Relaxed point defects in MgF2 (Pa-3)

Each is one defect in a periodic cell, named by the atoms that it adds and removes. Nearby atoms may have rearranged, and its site needn't be the most stable one. Unless it was free, the lattice is the bulk crystal's, which may come from another functional.

One interstitial Ni atom (F64Mg32Ni, charge +2, atomic moments summing to 2 μB), loosely relaxed in r2SCAN:
97
Lattice="9.8715 0 0 0 9.8715 0 0 0 9.8715" pbc="T T T"
Mg 4.954 0.01 0.006
Mg 0.007 4.988 0.019
Mg 4.955 4.953 0.009
Mg 7.276 2.574 0.104
Mg 7.165 7.344 0.105
Ni 0.514 1.236 0.177
F 9.111 6.894 0.704
F 4.2 1.673 0.826
F 3.301 4.196 0.787
F 8.18 4.326 0.807
F 4.225 6.62 0.802
F 3.233 9.054 0.768
F 7.914 9.069 0.857
F 8.888 1.926 1.058
F 0.649 9.309 1.349
F 1.69 1.762 1.626
F 1.655 6.679 1.6
F 5.748 4.109 1.668
F 0.781 4.173 1.704
F 5.64 9.065 1.712
F 6.558 1.668 1.76
F 6.613 6.586 1.78
Mg 4.924 2.472 2.528
Mg 7.361 4.908 2.549
Mg 2.477 4.965 2.454
Mg 4.929 7.401 2.515
Mg 2.513 9.854 2.455
Mg 7.338 0.01 2.557
Mg 0.01 7.328 2.57
Mg 9.857 2.553 2.674
F 3.219 3.252 3.221
F 9.073 5.684 3.213
F 3.256 8.174 3.216
F 4.142 0.791 3.275
F 9.073 0.804 3.307
F 8.169 3.28 3.346
F 4.155 5.713 3.259
F 8.227 8.199 3.294
F 0.851 8.281 4.046
F 1.663 0.849 4.071
F 1.638 5.783 4.076
F 6.624 0.79 4.231
F 5.712 3.265 4.176
F 6.634 5.715 4.221
F 5.74 8.203 4.155
F 0.795 3.281 4.263
Mg 0.012 0.009 4.942
Mg 4.945 0.008 4.932
Mg 2.508 2.471 4.93
Mg 4.945 4.944 4.94
Mg 2.514 7.409 4.89
Mg 7.386 2.476 4.989
Mg 0.013 4.944 4.95
Mg 7.389 7.42 4.956
F 9.109 6.617 5.626
F 3.27 9.097 5.64
F 4.16 1.685 5.723
F 3.258 4.178 5.667
F 4.188 6.625 5.713
F 9.05 1.615 5.823
F 8.252 4.111 5.805
F 8.23 9.043 5.817
F 1.726 6.609 6.538
F 1.677 1.689 6.601
F 5.743 4.189 6.625
F 0.829 9.088 6.581
F 5.743 9.095 6.596
F 6.645 1.715 6.665
F 0.814 4.195 6.681
F 6.691 6.651 6.673
Mg 0.043 7.345 7.226
Mg 2.576 0.012 7.31
Mg 0.003 2.534 7.329
Mg 2.528 4.98 7.34
Mg 7.361 0.023 7.419
Mg 4.975 2.497 7.358
Mg 7.424 4.928 7.433
Mg 4.976 7.415 7.36
F 3.298 3.31 8.096
F 3.343 8.23 8.119
F 4.283 0.827 8.162
F 9.107 5.74 8.18
F 4.147 5.787 8.221
F 8.237 3.221 8.286
F 8.26 8.199 8.3
F 9.297 0.661 8.497
F 0.985 7.97 8.859
F 2.052 0.817 9.042
F 6.69 0.83 9.118
F 5.673 3.279 9.079
F 1.717 5.575 9.08
F 6.606 5.711 9.101
F 5.722 8.225 9.052
F 0.815 3.035 9.167
Mg 9.435 8.765 9.71
Mg 2.777 2.568 9.778
Mg 2.62 7.325 9.77

One interstitial Ni atom (F64Mg32Ni, charge +4), loosely relaxed in r2SCAN:
97
Lattice="9.8715 0 0 0 9.8715 0 0 0 9.8715" pbc="T T T"
Ni 0.655 1.424 0.145
Mg 7.213 2.58 0.073
Mg 4.964 5.011 0.071
Mg 9.841 5.085 0.079
Mg 7.167 7.317 0.138
Mg 4.988 9.79 0.05
F 3.311 4.168 0.723
F 8.161 4.271 0.815
F 9.118 6.907 0.774
F 3.185 9.05 0.775
F 4.212 6.633 0.852
F 7.913 9.057 0.879
F 4.272 1.516 1.001
F 9.064 1.942 0.985
F 0.673 9.75 1.101
F 1.694 1.98 1.444
F 1.639 6.72 1.566
F 6.681 1.644 1.739
F 5.732 4.044 1.691
F 0.733 4.224 1.734
F 5.641 9.014 1.748
F 6.603 6.516 1.784
Mg 2.488 4.942 2.398
Mg 2.634 9.793 2.529
Mg 5 2.409 2.609
Mg 7.32 4.846 2.575
Mg 4.963 7.337 2.565
Mg 7.333 9.805 2.595
Mg 0.063 7.107 2.736
Mg 9.845 2.575 2.77
F 3.179 3.184 3.15
F 3.312 8.121 3.227
F 9.048 0.783 3.256
F 8.991 5.568 3.294
F 4.122 5.663 3.274
F 8.284 8.127 3.307
F 4.157 0.774 3.361
F 8.123 3.218 3.359
F 1.608 0.946 3.914
F 1.534 5.865 3.987
F 0.907 8.368 3.953
F 6.591 0.789 4.216
F 6.599 5.692 4.241
F 5.767 8.187 4.183
F 5.67 3.244 4.251
F 0.778 3.313 4.332
Mg 2.497 2.473 4.917
Mg 2.521 7.398 4.873
Mg 9.828 9.855 4.897
Mg 7.358 2.447 4.996
Mg 0.007 4.963 4.996
Mg 4.924 4.954 4.957
Mg 7.391 7.38 4.954
Mg 4.936 9.842 4.951
F 3.216 4.204 5.597
F 9.113 6.633 5.64
F 3.197 9.109 5.583
F 4.169 6.623 5.738
F 4.081 1.629 5.782
F 8.994 1.562 5.805
F 8.148 9.038 5.79
F 8.286 4.059 5.858
F 1.716 6.653 6.519
F 1.593 1.698 6.587
F 0.76 9.122 6.575
F 5.602 9.12 6.643
F 6.594 1.701 6.656
F 5.729 4.235 6.665
F 0.804 4.279 6.717
F 6.688 6.693 6.698
Mg 2.528 0.027 7.226
Mg 9.778 2.658 7.168
Mg 0.039 7.371 7.246
Mg 4.958 2.544 7.269
Mg 2.525 5.036 7.321
Mg 7.418 4.974 7.432
Mg 4.948 7.406 7.376
Mg 7.236 9.829 7.369
F 3.249 3.342 7.947
F 3.348 8.329 8.121
F 9.065 5.789 8.222
F 4.198 0.971 8.324
F 8.173 3.201 8.283
F 4.092 5.849 8.291
F 8.297 8.303 8.295
F 9.519 0.707 8.729
F 0.997 8.002 8.88
F 6.707 0.812 9.086
F 2.083 0.953 9.123
F 0.738 2.964 9.127
F 5.465 3.209 9.147
F 1.666 5.558 9.071
F 6.597 5.672 9.12
F 5.743 8.19 9.056
Mg 3.329 2.524 9.622
Mg 2.639 7.301 9.74
Mg 9.437 8.732 9.769

One interstitial Ni atom (F64Mg32Ni, charge +1, atomic moments summing to 1.1 μB), loosely relaxed in r2SCAN:
97
Lattice="9.8715 0 0 0 9.8715 0 0 0 9.8715" pbc="T T T"
Mg 4.947 0.023 0.01
Mg 0.046 4.979 0.008
Mg 7.267 2.598 0.09
Mg 7.251 7.352 0.086
Mg 9.607 8.774 0.154
F 3.233 9.054 0.747
F 4.125 1.683 0.802
F 3.291 4.177 0.781
F 8.191 4.338 0.807
F 4.251 6.618 0.792
F 9.159 6.848 0.772
F 7.926 9.041 0.917
F 8.819 1.9 1.001
F 1.558 1.615 1.534
F 1.717 6.55 1.611
F 0.796 4.106 1.68
F 5.752 4.107 1.655
F 5.621 9.067 1.722
F 6.512 1.651 1.752
F 6.627 6.595 1.768
F 0.773 8.907 1.785
Mg 2.464 9.833 2.426
Mg 4.899 2.457 2.493
Mg 2.471 4.915 2.46
Mg 7.373 4.914 2.534
Mg 4.934 7.393 2.514
Mg 9.855 2.47 2.591
Mg 7.335 9.866 2.565
Mg 0.11 7.282 2.685
F 3.208 3.217 3.201
F 9.084 5.654 3.24
F 3.243 8.153 3.226
F 4.125 0.774 3.266
F 9.068 0.754 3.273
F 8.163 3.255 3.303
F 4.159 5.688 3.254
F 8.248 8.165 3.34
F 1.659 0.827 4.067
F 1.644 5.781 4.084
F 6.62 0.791 4.225
F 0.802 3.288 4.183
F 5.699 3.267 4.15
F 6.637 5.723 4.222
F 5.748 8.207 4.158
F 0.836 8.207 4.26
Mg 4.951 0.015 4.937
Mg 2.489 2.466 4.911
Mg 0.005 4.936 4.936
Mg 4.951 4.943 4.94
Mg 2.531 7.406 4.931
Mg 0.017 0.021 4.96
Mg 7.379 2.488 4.961
Mg 7.409 7.431 4.978
F 4.163 1.699 5.713
F 9.077 1.707 5.659
F 3.258 4.18 5.66
F 4.216 6.633 5.711
F 9.108 6.606 5.688
F 3.29 9.103 5.66
F 8.23 4.134 5.781
F 8.25 9.056 5.847
F 1.671 1.726 6.558
F 0.812 4.229 6.606
F 5.746 4.195 6.616
F 1.743 6.631 6.577
F 0.841 9.13 6.636
F 5.776 9.109 6.603
F 6.651 1.728 6.652
F 6.705 6.679 6.694
Mg 2.567 0.029 7.317
Mg 9.83 2.591 7.272
Mg 0.056 7.41 7.295
Mg 4.971 2.494 7.372
Mg 2.515 4.963 7.358
Mg 7.432 4.963 7.43
Mg 4.99 7.435 7.377
Mg 7.416 0.057 7.465
F 4.278 0.809 8.148
F 9.119 0.92 8.099
F 3.296 3.295 8.118
F 3.364 8.23 8.127
F 4.172 5.775 8.196
F 9.114 5.785 8.203
F 8.188 3.318 8.269
F 8.371 8.291 8.419
F 1.017 8.002 8.937
F 1.976 0.842 8.961
F 0.827 3.278 9.039
F 6.659 0.847 9.138
F 5.666 3.284 9.074
F 1.759 5.64 9.068
F 6.607 5.724 9.104
F 5.764 8.231 9.06
Ni 0.293 1.189 9.759
Mg 2.606 2.555 9.799
Mg 2.637 7.318 9.79
Mg 4.943 4.942 9.866

One interstitial Ni atom (F64Mg32Ni, charge +3, atomic moments summing to 1 μB), loosely relaxed in r2SCAN:
97
Lattice="9.8715 0 0 0 9.8715 0 0 0 9.8715" pbc="T T T"
Mg 4.948 0 0.024
Mg 0.002 5.016 0.04
Mg 4.969 4.973 0.024
Mg 7.253 2.576 0.08
Mg 7.145 7.357 0.13
Ni 0.574 1.294 0.18
F 9.109 6.881 0.747
F 4.214 1.669 0.85
F 3.305 4.22 0.77
F 8.185 4.273 0.818
F 4.24 6.637 0.809
F 3.224 9.056 0.771
F 7.91 9.069 0.878
F 9.003 1.888 1.016
F 0.673 9.425 1.315
F 1.656 1.82 1.529
F 1.649 6.688 1.591
F 6.62 1.658 1.74
F 5.744 4.084 1.669
F 0.766 4.175 1.724
F 5.637 9.048 1.715
F 6.614 6.564 1.795
Mg 2.48 4.959 2.445
Mg 4.943 2.448 2.541
Mg 4.939 7.376 2.529
Mg 2.506 9.795 2.485
Mg 7.34 4.878 2.559
Mg 0.028 7.232 2.648
Mg 7.323 9.843 2.584
Mg 9.855 2.564 2.743
F 3.19 3.22 3.188
F 9.04 5.629 3.247
F 3.274 8.144 3.218
F 4.117 0.775 3.27
F 9.039 0.808 3.3
F 4.146 5.691 3.262
F 8.255 8.172 3.309
F 8.148 3.251 3.358
F 1.614 0.906 4.007
F 1.593 5.824 4.043
F 0.875 8.327 4.017
F 6.587 0.796 4.222
F 5.691 3.257 4.186
F 6.627 5.701 4.237
F 5.75 8.202 4.154
F 0.785 3.304 4.312
Mg 9.84 0 4.932
Mg 2.506 2.477 4.928
Mg 4.94 4.945 4.941
Mg 2.515 7.406 4.882
Mg 4.913 9.869 4.912
Mg 7.364 2.464 5.002
Mg 0.008 4.967 4.973
Mg 7.381 7.402 4.955
F 3.245 4.195 5.633
F 9.107 6.636 5.634
F 3.21 9.115 5.602
F 4.134 1.67 5.734
F 4.177 6.627 5.717
F 9.032 1.595 5.84
F 8.279 4.085 5.843
F 8.166 9.047 5.812
F 1.722 6.655 6.532
F 1.658 1.709 6.627
F 5.748 4.202 6.624
F 0.774 9.124 6.597
F 5.637 9.109 6.596
F 6.621 1.699 6.668
F 0.828 4.267 6.686
F 6.686 6.677 6.689
Mg 9.855 2.639 7.249
Mg 0.034 7.363 7.245
Mg 2.542 0.01 7.271
Mg 4.967 2.514 7.333
Mg 2.54 5.028 7.322
Mg 7.417 4.948 7.443
Mg 4.956 7.414 7.363
Mg 7.249 9.833 7.397
F 3.302 3.354 8.037
F 3.336 8.27 8.116
F 4.182 0.892 8.226
F 4.139 5.819 8.242
F 9.092 5.759 8.2
F 8.245 3.204 8.297
F 8.28 8.255 8.312
F 9.421 0.658 8.703
F 0.995 7.983 8.873
F 5.732 8.243 9.033
F 2.012 0.828 9.134
F 6.685 0.826 9.096
F 0.845 3.018 9.142
F 5.64 3.279 9.075
F 1.707 5.579 9.072
F 6.613 5.717 9.119
Mg 2.889 2.61 9.718
Mg 2.633 7.314 9.761
Mg 9.446 8.705 9.784

Li in place of one Mg atom (F64LiMg31, charge +3), loosely relaxed in r2SCAN:
96
Lattice="9.8715 0 0 0 9.8715 0 0 0 9.8715" pbc="T T T"
Mg 4.946 0.005 0.011
Mg 2.605 7.381 0.106
F 0.804 8.523 0.187
F 3.215 4.193 0.732
F 8.039 9.126 0.745
F 4.145 1.693 0.798
F 9.067 1.813 0.753
F 8.15 4.192 0.767
F 4.215 6.611 0.835
F 9.083 6.631 0.79
F 3.235 9.131 0.826
F 0.792 4.184 1.635
F 1.714 1.662 1.681
F 6.616 1.659 1.673
F 5.693 4.15 1.678
F 6.644 6.606 1.707
F 5.659 9.069 1.701
F 0.475 9.233 1.697
F 1.703 6.673 1.754
Mg 0.041 2.504 2.389
Mg 7.355 9.815 2.437
Mg 2.654 0.106 2.51
Mg 4.957 2.489 2.458
Mg 2.476 4.926 2.459
Mg 7.359 4.879 2.479
Mg 4.967 7.371 2.517
Mg 9.823 7.222 2.551
F 9.321 0.555 3.056
F 8.193 3.125 3.212
F 3.255 3.239 3.224
F 9.052 5.579 3.23
F 8.175 8.13 3.225
F 3.276 8.226 3.25
F 4.278 0.821 3.295
F 4.128 5.721 3.285
F 6.746 0.736 4.15
F 0.801 3.214 4.097
F 5.729 3.235 4.149
F 1.648 5.705 4.126
F 0.795 8.182 4.113
F 1.759 0.749 4.161
F 6.6 5.702 4.161
F 5.726 8.19 4.173
Mg 2.485 2.475 4.925
Mg 7.391 2.452 4.936
Mg 4.924 4.92 4.944
Mg 9.863 4.863 4.901
Mg 2.505 7.375 4.899
Mg 7.375 7.386 4.935
Mg 4.985 0.006 4.973
Mg 0.096 9.828 5.012
F 9.12 1.658 5.56
F 9.061 6.558 5.603
F 4.155 1.68 5.736
F 8.179 4.108 5.706
F 3.233 4.162 5.7
F 4.161 6.613 5.737
F 8.254 9.028 5.728
F 3.271 9.066 5.741
F 1.655 1.659 6.567
F 6.631 1.662 6.613
F 0.785 4.156 6.578
F 5.696 4.153 6.625
F 1.669 6.606 6.563
F 6.632 6.635 6.648
F 5.744 9.075 6.633
F 0.798 9.016 6.741
Mg 9.799 7.294 7.227
Mg 9.865 2.507 7.349
Mg 2.493 0.027 7.403
Mg 4.939 2.467 7.401
Mg 7.369 4.923 7.385
Mg 2.444 4.956 7.403
Mg 4.902 7.411 7.413
Mg 7.427 9.831 7.401
F 9.054 0.862 8.021
F 9.055 5.7 8.136
F 4.185 0.772 8.196
F 3.243 3.258 8.152
F 8.173 3.263 8.173
F 4.092 5.752 8.229
F 8.327 8.178 8.22
F 3.146 8.201 8.255
F 1.681 0.851 9.015
F 0.807 3.34 9.029
F 6.636 0.778 9.081
F 5.702 3.237 9.086
F 6.606 5.714 9.09
F 1.56 5.965 9.067
F 5.715 8.188 9.073
Li 9.691 0.34 9.671
Mg 2.459 2.484 9.847
Mg 9.834 4.962 9.844
Mg 7.386 2.489 9.861
Mg 4.93 4.926 9.866
Mg 7.405 7.4 9.867

Li in place of one Mg atom (F64LiMg31, charge +2, atomic moments summing to 0.9 μB), relaxed in r2SCAN:
96
Lattice="9.8715 0 0 0 9.8715 0 0 0 9.8715" pbc="T T T"
Li 9.87 -0.001 0.003
Mg 2.477 2.463 0.011
F 4.166 1.684 0.776
F 9.072 1.74 0.774
F 3.252 4.156 0.779
F 8.182 4.183 0.772
F 4.158 6.63 0.786
F 9.099 6.649 0.765
F 3.22 9.108 0.769
F 8.143 9.093 0.8
F 1.704 1.699 1.698
F 6.629 1.684 1.681
F 0.781 4.168 1.678
F 5.718 4.154 1.681
F 1.686 6.627 1.683
F 6.632 6.627 1.684
F 0.776 9.068 1.739
F 5.692 9.091 1.685
Mg 2.466 0.016 2.475
Mg 7.39 0.001 2.473
Mg 0.016 2.48 2.455
Mg 4.938 2.468 2.461
Mg 2.468 4.937 2.466
Mg 7.393 4.932 2.473
Mg 4.938 7.393 2.475
Mg 9.869 7.391 2.481
F 4.157 0.785 3.249
F 9.11 0.773 3.214
F 8.185 3.241 3.243
F 3.25 3.251 3.247
F 9.083 5.714 3.242
F 3.244 8.19 3.237
F 8.185 8.189 3.244
F 4.151 5.715 3.253
F 5.714 3.249 4.146
F 1.683 0.78 4.164
F 6.632 0.784 4.155
F 0.783 3.251 4.151
F 1.685 5.718 4.154
F 6.62 5.719 4.157
F 0.777 8.181 4.181
F 5.716 8.183 4.151
Mg 0 0.001 4.932
Mg 4.936 -0.001 4.932
Mg 2.469 2.466 4.931
Mg 7.393 2.476 4.937
Mg 0.001 4.936 4.933
Mg 4.936 4.935 4.932
Mg 2.48 7.396 4.926
Mg 7.404 7.406 4.933
F 4.157 1.688 5.714
F 9.098 1.693 5.683
F 3.253 4.152 5.709
F 8.187 4.155 5.711
F 4.159 6.621 5.721
F 9.09 6.622 5.714
F 3.241 9.087 5.71
F 8.192 9.091 5.702
F 1.69 1.683 6.625
F 6.629 1.681 6.627
F 0.789 4.158 6.623
F 5.721 4.157 6.614
F 1.689 6.631 6.623
F 6.623 6.62 6.619
F 5.715 9.087 6.616
F 0.762 9.099 6.653
Mg 0.005 2.479 7.384
Mg 4.935 2.478 7.391
Mg 2.479 4.938 7.393
Mg 7.404 4.932 7.402
Mg 4.935 7.403 7.405
Mg 9.857 7.39 7.409
Mg 2.485 9.869 7.393
Mg 7.407 9.853 7.391
F 9.1 0.797 8.126
F 4.181 0.779 8.182
F 3.242 3.244 8.182
F 8.186 3.239 8.18
F 4.154 5.717 8.186
F 9.091 5.701 8.185
F 3.244 8.187 8.186
F 8.169 8.168 8.169
F 1.729 0.775 9.068
F 6.653 0.764 9.095
F 0.775 3.22 9.1
F 5.715 3.242 9.079
F 1.689 5.689 9.092
F 6.619 5.717 9.086
F 0.802 8.13 9.092
F 5.707 8.188 9.089
Mg 4.938 0.001 9.869
Mg 7.394 2.481 9.868
Mg 0 4.934 9.867
Mg 4.937 4.936 9.869
Mg 2.48 7.388 9.87
Mg 7.396 7.409 9.858

Li in place of one Mg atom (F128LiMg63, charge -1), relaxed in r2SCAN:
192
Lattice="9.8715 9.8715 0 9.8715 0 -9.8715 0 9.8715 -9.8715" pbc="T T T"
F 15.598 14.021 -18.062
F 16.487 16.493 -18.064
F 10.692 9.059 -18.018
F 11.584 11.585 -18.029
Mg 12.312 9.871 -17.298
Mg 19.731 17.319 -17.31
F 9.085 10.665 -16.463
F 13.136 13.136 -16.478
F 14.021 15.595 -16.493
F 18.058 18.071 -16.47
F 10.651 8.173 -15.57
F 11.558 10.65 -15.582
F 6.617 10.652 -15.608
F 10.657 13.123 -15.601
F 15.595 13.122 -15.594
F 11.553 15.597 -15.594
F 16.487 15.594 -15.598
F 15.585 18.054 -15.584
Mg 7.404 7.408 -14.81
Mg 9.874 9.863 -14.813
Mg 7.411 12.328 -14.822
Mg 12.336 12.336 -14.812
Mg 14.805 14.804 -14.811
F 9.081 6.616 -14.015
F 8.193 9.087 -14.013
F 13.127 9.083 -14.018
F 9.09 11.552 -14.016
F 14.021 11.553 -14.017
F 13.123 14.021 -14.019
F 18.054 14.031 -14.031
F 14.018 16.486 -14.021
F 10.65 4.135 -13.125
F 6.616 6.615 -13.129
F 11.552 6.611 -13.123
F 5.73 9.08 -13.128
F 10.659 9.088 -13.118
F 15.6 9.085 -13.125
F 6.62 11.552 -13.131
F 11.556 11.554 -13.121
F 16.491 11.55 -13.13
F 10.66 14.017 -13.128
F 15.594 14.017 -13.128
F 11.551 16.485 -13.123
Mg 7.407 4.933 -12.34
Mg 12.327 4.92 -12.332
Mg 4.935 7.402 -12.336
Mg 9.873 7.403 -12.341
Mg 7.402 9.873 -12.34
Mg 12.341 9.871 -12.341
Mg 9.871 12.34 -12.342
Mg 14.821 12.332 -12.328
Mg 12.342 14.811 -12.336
Mg 9.871 17.297 -12.312
Mg 12.305 19.728 -12.295
F 8.191 8.191 -11.552
F 13.12 8.187 -11.554
F 4.174 10.648 -11.571
F 9.087 10.656 -11.553
F 14.015 10.653 -11.553
F 8.188 13.12 -11.556
F 13.131 13.123 -11.553
F 18.069 13.146 -11.558
F 9.094 15.58 -11.558
F 14.032 15.582 -11.561
F 9.086 5.731 -11.55
F 13.147 18.055 -11.545
F 10.663 3.278 -10.657
F 6.615 5.729 -10.663
F 11.551 5.726 -10.653
F 5.731 8.193 -10.656
F 10.657 8.19 -10.656
F 15.582 8.186 -10.651
F 1.727 10.69 -10.683
F 6.626 10.658 -10.655
F 11.552 10.655 -10.657
F 16.461 10.66 -10.666
F 5.725 13.127 -10.66
F 10.655 13.118 -10.66
F 15.606 13.126 -10.651
F 6.619 15.601 -10.658
F 10.686 18.016 -10.693
F 11.572 15.568 -10.65
Mg 4.936 4.935 -9.872
Mg 9.862 4.93 -9.869
Mg 2.425 7.437 -9.859
Mg 7.404 7.402 -9.87
Mg 12.34 7.401 -9.872
Mg 17.298 7.432 -9.873
Mg 4.931 9.873 -9.88
Mg 9.871 9.871 -9.872
Mg 14.812 9.869 -9.864
Mg 2.445 12.311 -9.871
Mg 7.402 12.341 -9.872
Mg 12.339 12.34 -9.874
Mg 17.317 12.306 -9.885
Mg 9.88 14.813 -9.874
F 9.057 1.726 -9.051
F 13.124 4.141 -9.086
F 8.17 4.174 -9.094
F 4.137 6.617 -9.092
F 9.088 6.625 -9.084
F 14.018 6.616 -9.084
F 3.281 9.083 -9.078
F 8.19 9.087 -9.087
F 13.117 9.084 -9.089
F 18.015 9.053 -9.061
F 14.011 11.55 -9.087
F 4.161 11.556 -9.093
F 9.086 11.552 -9.088
F 8.191 14.016 -9.091
F 13.127 14.013 -9.081
F 9.08 16.464 -9.087
F 6.596 1.687 -8.199
F 5.71 4.16 -8.182
F 10.649 4.162 -8.185
F 1.674 6.596 -8.186
F 6.612 6.62 -8.191
F 11.554 6.622 -8.187
F 5.728 9.089 -8.191
F 10.655 9.086 -8.191
F 15.568 9.095 -8.172
F 6.622 11.555 -8.189
F 11.552 11.551 -8.192
F 10.657 14.011 -8.194
Mg 7.438 0.015 -7.449
Mg 9.871 2.445 -7.431
Mg 7.401 4.931 -7.408
Mg 12.336 4.931 -7.407
Mg 4.921 7.41 -7.415
Mg 9.871 7.402 -7.402
Mg 14.812 7.408 -7.402
Mg 7.402 9.871 -7.403
Mg 12.34 9.869 -7.404
Mg 4.931 12.335 -7.407
Mg 9.869 12.339 -7.403
Mg 14.808 12.34 -7.407
Mg 7.415 14.822 -7.412
Mg 12.336 14.808 -7.404
F 8.191 3.258 -6.621
F 4.149 5.725 -6.616
F 9.083 5.725 -6.615
F 3.251 8.192 -6.614
F 8.187 8.188 -6.623
F 13.123 8.19 -6.612
F 4.142 10.657 -6.619
F 9.084 10.654 -6.626
F 14.013 10.662 -6.616
F 8.19 13.131 -6.621
F 13.127 13.127 -6.615
F 9.092 15.607 -6.619
F 5.724 3.256 -5.723
F 1.689 5.711 -5.713
F 6.62 5.722 -5.724
F 5.722 8.189 -5.726
F 10.653 8.19 -5.728
F 6.615 10.659 -5.726
F 11.549 10.655 -5.731
F 10.662 13.126 -5.729
Mg 4.936 0 -4.936
Mg 0 4.935 -4.936
Mg 4.938 4.938 -4.933
Mg 9.871 4.935 -4.936
Mg 2.464 7.401 -4.94
Mg 7.407 7.406 -4.932
Mg 12.332 7.414 -4.922
Mg 4.936 9.871 -4.936
Mg 9.869 9.879 -4.93
Mg 7.407 12.341 -4.932
Mg 12.339 12.334 -4.933
F 4.158 1.688 -4.159
F 8.185 9.093 -4.162
F 9.092 11.569 -4.173
F 3.255 4.148 -4.146
F 8.189 4.145 -4.15
F 4.147 6.62 -4.15
F 9.086 6.619 -4.143
F 13.126 9.09 -4.136
F 1.685 1.671 -3.274
F 5.722 4.147 -3.251
F 6.606 6.606 -3.266
F 10.658 9.077 -3.28
Mg 4.931 2.463 -2.47
Mg 7.407 4.94 -2.465
Mg 4.94 7.406 -2.465
Mg 0.012 2.423 -2.433
Mg 7.43 9.871 -2.446
F 3.256 3.249 -1.68
F 4.145 5.721 -1.682
F 8.158 8.157 -1.715
F 9.05 10.683 -1.725
Li 0 -0.001 -0.001
Mg 4.936 4.935 0

Tl in place of one Mg atom (F64Mg31Tl, charge +1), loosely relaxed in r2SCAN:
96
Lattice="9.8715 0 0 0 9.8715 0 0 0 9.8715" pbc="T T T"
Tl 0.021 0.017 0.011
Mg 7.295 2.559 0.027
Mg 7.402 7.349 0.013
F 3.21 9.069 0.749
F 4.095 1.668 0.798
F 8.963 1.821 0.817
F 3.264 4.165 0.775
F 8.172 4.215 0.797
F 4.212 6.615 0.789
F 9.12 6.66 0.802
F 8.068 9.062 0.896
F 1.552 1.551 1.549
F 6.566 1.653 1.707
F 0.801 4.094 1.666
F 5.729 4.122 1.663
F 1.711 6.565 1.651
F 6.638 6.606 1.707
F 5.662 9.069 1.694
F 0.82 8.962 1.818
Mg 4.915 2.465 2.465
Mg 9.851 2.476 2.527
Mg 2.468 4.914 2.462
Mg 7.382 4.92 2.494
Mg 4.954 7.372 2.487
Mg 2.53 9.849 2.473
Mg 0.031 7.294 2.557
Mg 7.315 9.84 2.569
F 9.07 0.751 3.206
F 3.202 3.201 3.198
F 3.267 8.155 3.23
F 4.166 0.777 3.261
F 8.156 3.233 3.263
F 4.153 5.685 3.25
F 9.08 5.655 3.257
F 8.218 8.158 3.298
F 1.669 0.801 4.09
F 5.686 3.253 4.149
F 1.667 5.728 4.12
F 5.75 8.205 4.139
F 6.615 0.793 4.209
F 0.779 3.264 4.163
F 6.618 5.721 4.179
F 0.801 8.172 4.212
Mg 0.002 0 4.933
Mg 4.94 0 4.934
Mg 2.466 2.468 4.911
Mg 0.001 4.937 4.937
Mg 4.938 4.937 4.934
Mg 2.497 7.381 4.918
Mg 7.373 2.49 4.951
Mg 7.407 7.405 4.955
F 4.124 1.666 5.725
F 9.07 1.697 5.659
F 8.205 4.143 5.746
F 3.254 4.152 5.683
F 4.183 6.618 5.718
F 9.091 6.608 5.707
F 3.261 9.079 5.653
F 8.205 9.073 5.77
F 1.655 1.71 6.562
F 6.607 1.709 6.635
F 0.793 4.211 6.612
F 5.721 4.181 6.614
F 1.711 6.637 6.603
F 5.711 9.09 6.605
F 6.664 6.663 6.661
F 0.806 9.119 6.656
Mg 2.559 0.03 7.293
Mg 9.842 2.57 7.312
Mg 0.017 7.401 7.347
Mg 7.351 0.015 7.399
Mg 4.921 2.496 7.378
Mg 2.491 4.953 7.37
Mg 7.405 4.957 7.404
Mg 4.958 7.406 7.402
F 9.064 0.898 8.064
F 4.216 0.799 8.168
F 3.234 3.265 8.152
F 8.16 3.3 8.214
F 4.143 5.748 8.202
F 9.073 5.772 8.2
F 3.302 8.216 8.156
F 8.304 8.303 8.301
F 1.821 0.818 8.961
F 6.661 0.804 9.117
F 0.752 3.209 9.067
F 5.656 3.26 9.076
F 1.698 5.661 9.066
F 6.608 5.71 9.087
F 0.9 8.068 9.059
F 5.773 8.204 9.07
Mg 2.477 2.528 9.847
Mg 2.571 7.315 9.837
Mg 4.937 0 9.868
Mg 0 4.936 9.869
Mg 4.937 4.939 9.869
